Relaxed structures: Fm-3m GeTe(111) on P-6m2 InSe(0001)

2 cells of GeTe(111) on 2 of InSe(0001), with [10-1] along [11-20]; the film is strained by −4.2% and −4.2% in the plane and +4.0% along its normal. The learned potential PET-MAD placed the film on the substrate, for up to three pairs of terminations. DFT then relaxed up to 6 Å on each side of the interface, with the rest of the substrate held and the rest of the film rigid, and the same atoms of each slab alone.

The strained slab of Fm-3m GeTe(111) alone (14 Ge and 14 Te atoms), relaxed in r2SCAN+rVV10:
28
Lattice="4.026 0 0 0 6.9732 0 0 0 38.4" pbc="T T F"
Ge 2.007 5.714 7.065
Te 4.02 0.014 8.422
Te 2.007 3.345 8.451
Ge 4.02 4.516 10.017
Ge 2.007 1.072 10.529
Te 4.02 2.308 12.023
Te 2.007 5.721 12.114
Ge 2.007 3.399 13.846
Ge 4.02 6.886 13.846
Te 2.007 1.075 15.631
Te 4.02 4.562 15.631
Ge 4.02 2.237 17.416
Ge 2.007 5.724 17.416
Te 2.007 3.399 19.201
Te 4.02 6.886 19.201
Ge 2.007 1.075 20.986
Ge 4.02 4.562 20.986
Te 4.02 2.237 22.771
Te 2.007 5.724 22.771
Ge 2.007 3.399 24.556
Ge 4.02 6.886 24.556
Te 2.01 1.05 26.291
Te 4.02 4.526 26.411
Ge 2.008 5.785 27.921
Ge 4.021 2.25 28.405
Te 2.01 3.384 29.974
Te 4.023 6.799 30.067
Ge 2.01 1.084 31.465
